Relaxed crystal structures

Bi2V2O7 (Cc), relaxed in r2SCAN+U:
{"group": "Cc", "cell": {"a": 10.445, "b": 10.112, "c": 7.42, "beta": 133.89}, "sites": [["Bi", "4a", 0, 0.0043, 0], ["Bi", "4a", 0.1658, 0.2922, 0.4195], ["V", "4a", 0.2042, 0.2582, 0.938], ["V", "4a", 0.4376, 0.0055, 0.4174], ["O", "4a", 0.0941, 0.3715, 0.0169], ["O", "4a", 0.108, 0.3633, 0.6419], ["O", "4a", 0.2274, 0.1236, 0.1511], ["O", "4a", 0.232, 0.117, 0.7876], ["O", "4a", 0.4107, 0.3259, 0.1487], ["O", "4a", 0.4385, 0.0727, 0.6771], ["O", "4a", 0.4938, 0.3719, 0.7565]]}
